Relaxed structures from a DFT study of the etch step (*O)3SnF + H2O(g) → (*O)2SnF(OH)···*OH (H2O adding across the Sn-O back bond; Sn in place of the reacting Si atom) on α-cristobalite SiO2(101) with 4.9 single silanols per nm²

They can include metastable forms, forms that only their symmetry keeps from distorting, and reference structures, such as a clean host or a free molecule. Many lattices were held, and may come from another functional. Learned potentials proposed many of the starting structures, and made any amorphous part.

A slab (1 F, 17 H, 64 O, 31 Si and 1 Sn atoms), relaxed in r2SCAN+rVV10 with the first 40 atoms held:
114
Lattice="12.8567 0 0 -2.0524 12.6918 0 0 0 22.5" pbc="T T F"
H 7.08 2.814 6
H 3.353 5.987 6
H -0.375 9.16 6
H 8.755 12.333 6
H 1.73 0.184 6.474
H 10.859 3.357 6.474
H 7.132 6.53 6.474
H 3.405 9.703 6.474
O 5.86 1.102 7.332
O 2.133 4.275 7.332
O 11.262 7.448 7.332
O 7.535 10.621 7.332
Si 6.589 2.542 7.355
Si 2.862 5.715 7.355
Si -0.866 8.888 7.355
Si 8.264 12.061 7.355
Si 2.254 0.295 7.843
O 9.267 0.518 7.774
Si 11.383 3.467 7.843
O 5.539 3.691 7.774
Si 7.656 6.64 7.843
O 1.812 6.864 7.774
Si 3.929 9.813 7.843
O 10.941 10.037 7.774
O 0 2.816 7.898
O 9.129 5.989 7.898
O 5.402 9.162 7.898
O 1.675 12.335 7.898
Si 5.232 0.017 8.345
O 2.383 1.84 8.29
Si 1.505 3.19 8.345
O 11.512 5.013 8.29
Si 10.634 6.363 8.345
O 7.785 8.186 8.29
Si 6.907 9.536 8.345
O 4.058 11.358 8.29
O 7.806 2.577 8.414
O 4.078 5.75 8.414
O 0.351 8.923 8.414
O 9.481 12.096 8.414
Si 5.379 4.893 8.847
Si 9.1 1.713 8.86
O 10.407 2.664 8.868
O 6.676 5.856 8.863
Si 1.65 8.065 8.856
O 2.954 9.024 8.864
Si 10.779 11.239 8.85
O -0.771 12.19 8.864
O 5.294 0.614 9.843
O 1.568 3.862 9.812
O 10.641 7.036 9.812
O 6.925 10.177 9.828
O 5.204 4.287 10.328
O 10.554 10.685 10.348
O 8.871 1.09 10.35
O 1.464 7.501 10.357
H 5.428 11.942 10.819
O 0.152 2.187 11.192
O 1.692 11.72 11.238
Si 4.513 0.457 11.253
Si 0.906 3.616 11.259
O 9.156 5.455 11.26
Si 9.991 6.838 11.277
O 5.418 8.607 11.345
Si 6.308 9.94 11.292
O 3.476 1.694 11.438
O 5.334 11.289 11.535
O -0.12 4.816 11.589
O 9.014 8.078 11.627
Si 9.483 1.41 11.844
Si 5.716 4.513 11.848
O 10.953 0.75 11.945
Si 1.951 7.708 11.892
Si 11.09 10.891 11.863
O 9.641 3.006 12.026
O -0.322 10.199 12.026
O 7.184 3.89 12.077
O 3.419 7.076 12.109
O 5.807 6.089 12.186
O -1.566 12.458 12.231
Si 12.473 1.13 12.297
Si 8.726 4.308 12.328
O 2.072 9.279 12.266
Si 1.201 10.635 12.349
O 2.036 3.611 12.424
O 11.181 6.812 12.368
Si 4.963 7.445 12.411
O 7.439 9.999 12.42
O 5.543 0.599 12.467
Si 3.383 2.748 12.677
Si -0.371 5.935 12.74
O 4.661 3.729 12.795
O 0.903 6.929 12.845
Si 8.792 9.17 12.813
O 10.036 10.197 12.866
O 8.577 0.77 12.996
Sn 4.936 12.467 13.451
O -0.259 1.816 13.773
O 8.9 4.834 13.845
O 1.419 11.252 13.836
O 5.299 7.961 13.903
H 1.136 12.161 13.991
O 3.186 1.928 14.08
O -0.729 5.201 14.146
H 5.153 8.917 14.061
H 9.792 5.019 14.169
O 4.907 10.651 14.204
H 0.558 1.652 14.257
H -0.398 4.305 14.277
O 8.631 8.508 14.27
H 7.815 8.025 14.449
H 3.977 1.851 14.628
F 6.482 0.59 15.13
H 4.499 10.728 15.078

A slab (1 F, 17 H, 64 O, 31 Si and 1 Sn atoms), relaxed in r2SCAN+rVV10 with the first 40 atoms held:
114
Lattice="12.8567 0 0 -2.0524 12.6918 0 0 0 22.5" pbc="T T F"
H 7.08 2.814 6
H 3.353 5.987 6
H -0.375 9.16 6
H 8.755 12.333 6
H 1.73 0.184 6.474
H 10.859 3.357 6.474
H 7.132 6.53 6.474
H 3.405 9.703 6.474
O 5.86 1.102 7.332
O 2.133 4.275 7.332
O 11.262 7.448 7.332
O 7.535 10.621 7.332
Si 6.589 2.542 7.355
Si 2.862 5.715 7.355
Si -0.866 8.888 7.355
Si 8.264 12.061 7.355
Si 2.254 0.295 7.843
O 9.267 0.518 7.774
Si 11.383 3.467 7.843
O 5.539 3.691 7.774
Si 7.656 6.64 7.843
O 1.812 6.864 7.774
Si 3.929 9.813 7.843
O 10.941 10.037 7.774
O 0 2.816 7.898
O 9.129 5.989 7.898
O 5.402 9.162 7.898
O 1.675 12.335 7.898
Si 5.232 0.017 8.345
O 2.383 1.84 8.29
Si 1.505 3.19 8.345
O 11.512 5.013 8.29
Si 10.634 6.363 8.345
O 7.785 8.186 8.29
Si 6.907 9.536 8.345
O 4.058 11.358 8.29
O 7.806 2.577 8.414
O 4.078 5.75 8.414
O 0.351 8.923 8.414
O 9.481 12.096 8.414
Si 9.105 1.715 8.861
O 10.408 2.672 8.863
Si 5.377 4.893 8.853
O 6.682 5.844 8.865
Si 1.65 8.067 8.86
O 2.955 9.021 8.866
Si 10.778 11.238 8.855
O -0.768 12.188 8.868
O 5.265 0.668 9.823
O 1.551 3.844 9.815
O 10.685 7.004 9.821
O 6.873 10.174 9.824
O 8.912 1.154 10.369
O 5.178 4.313 10.353
O 1.453 7.527 10.372
O 10.559 10.689 10.357
Si 4.583 0.399 11.245
O 0.118 2.148 11.205
Si 0.875 3.578 11.248
O 9.106 5.43 11.207
Si 9.994 6.786 11.256
O 5.652 8.33 11.254
Si 6.277 9.831 11.284
O 1.95 11.606 11.331
O 3.473 1.528 11.546
O -0.162 4.763 11.579
O 9.039 8.034 11.582
O 5.152 10.897 11.746
Si 9.434 1.445 11.885
Si 5.659 4.445 11.894
Si 1.937 7.681 11.915
Si 11.084 10.891 11.878
O -0.285 10.287 12.01
O 10.886 0.775 12.111
O 9.631 3.037 12.122
O 7.15 3.831 12.083
O 3.425 7.082 12.087
H 6.27 1.452 12.339
Si 8.682 4.325 12.317
O 7.496 9.985 12.339
O -1.647 12.451 12.28
O 5.779 0.613 12.398
Si 12.433 1.139 12.362
O 2.047 3.603 12.372
O 5.732 5.968 12.395
O 11.145 6.732 12.392
Si 4.974 7.4 12.407
O 2.023 9.221 12.399
Si 1.231 10.625 12.431
Si 3.301 2.649 12.719
Si -0.389 5.867 12.745
O 4.658 3.534 12.795
O 0.894 6.848 12.835
Si 8.793 9.124 12.757
O 10.076 10.107 12.868
O 8.363 0.898 12.953
Sn 5.292 11.974 13.367
O -0.204 1.87 13.806
O 8.864 4.971 13.802
O 5.107 8.132 13.846
O 1.288 11.388 13.858
O 2.932 1.902 14.115
O -0.736 5.121 14.149
H 3.163 0.965 14.201
H 0.689 1.795 14.174
H 9.758 4.913 14.169
H 5.994 8.298 14.194
O 8.427 8.379 14.152
H 2.196 11.478 14.244
H -0.425 4.212 14.256
H 8.755 7.483 14.287
O 3.791 11.801 14.642
F 6.474 11.166 14.663
H 4.114 11.277 15.388

A slab (1 F, 17 H, 64 O, 31 Si and 1 Sn atoms), relaxed in r2SCAN+rVV10 with the first 40 atoms held:
114
Lattice="12.8567 0 0 -2.0524 12.6918 0 0 0 22.5" pbc="T T F"
H 7.08 2.814 6
H 3.353 5.987 6
H -0.375 9.16 6
H 8.755 12.333 6
H 1.73 0.184 6.474
H 10.859 3.357 6.474
H 7.132 6.53 6.474
H 3.405 9.703 6.474
O 5.86 1.102 7.332
O 2.133 4.275 7.332
O 11.262 7.448 7.332
O 7.535 10.621 7.332
Si 6.589 2.542 7.355
Si 2.862 5.715 7.355
Si -0.866 8.888 7.355
Si 8.264 12.061 7.355
Si 2.254 0.294 7.843
O 9.266 0.518 7.774
Si 11.383 3.467 7.843
O 5.539 3.691 7.774
Si 7.656 6.64 7.843
O 1.812 6.864 7.774
Si 3.929 9.813 7.843
O 10.942 10.037 7.774
O 0 2.816 7.898
O 9.129 5.989 7.898
O 5.402 9.162 7.898
O 1.675 12.335 7.898
Si 5.232 0.017 8.345
O 2.383 1.84 8.29
Si 1.505 3.19 8.345
O 11.512 5.013 8.29
Si 10.634 6.363 8.345
O 7.785 8.186 8.29
Si 6.907 9.536 8.345
O 4.058 11.358 8.29
O 7.806 2.577 8.414
O 4.078 5.75 8.414
O 0.351 8.923 8.414
O 9.48 12.096 8.414
Si 5.378 4.893 8.849
Si 10.779 11.238 8.848
Si 9.103 1.714 8.862
O 10.407 2.667 8.867
O 6.675 5.857 8.863
Si 1.649 8.064 8.852
O 2.953 9.025 8.867
O -0.771 12.189 8.865
O 1.562 3.891 9.795
O 10.64 7.037 9.812
O 6.919 10.176 9.83
O 5.287 0.597 9.856
O 5.202 4.291 10.332
O 1.451 7.487 10.345
O 10.559 10.661 10.337
O 8.901 1.092 10.355
H 5.378 11.918 10.81
O 0.184 2.203 11.184
Si 0.903 3.649 11.242
Si 4.52 0.472 11.282
O 9.143 5.469 11.264
Si 9.985 6.846 11.275
Si 6.309 9.938 11.297
O 1.706 11.73 11.292
O 5.425 8.601 11.354
O 3.489 1.711 11.461
O 5.324 11.281 11.544
O -0.147 4.829 11.57
O 9.013 8.091 11.624
Si 9.509 1.424 11.848
Si -1.761 10.89 11.847
Si 5.711 4.51 11.856
Si 1.949 7.688 11.874
O 10.986 0.787 11.985
O 9.645 3.023 12.022
O -0.324 10.177 12.03
O 7.181 3.889 12.078
O 3.417 7.056 12.079
O 5.809 6.086 12.198
O 2.073 9.26 12.245
O -1.546 12.458 12.17
Si 12.523 1.142 12.297
Si 8.721 4.316 12.328
Si 1.198 10.616 12.349
O 2.05 3.7 12.383
O 11.172 6.825 12.371
Si 4.954 7.436 12.409
O 7.442 10.006 12.422
O 5.553 0.614 12.497
Si 3.354 2.786 12.683
Si -0.384 5.939 12.732
O 4.66 3.73 12.805
O 0.899 6.925 12.84
Si 8.799 9.184 12.81
O 10.039 10.215 12.862
O 8.6 0.775 12.99
Sn 4.963 12.475 13.453
O -0.135 1.795 13.776
O 8.896 4.84 13.847
O 1.39 11.302 13.816
O 5.242 7.958 13.908
H 5.12 8.92 14.049
H 0.764 1.741 14.133
O 3.005 2.038 14.085
O -0.743 5.209 14.139
H 9.793 5 14.17
O 4.949 10.652 14.204
H -0.365 4.339 14.306
O 8.659 8.524 14.272
H 3.647 1.403 14.422
H 7.883 7.979 14.445
H 1.196 10.764 14.587
F 6.601 0.543 15.179
H 4.788 10.765 15.151
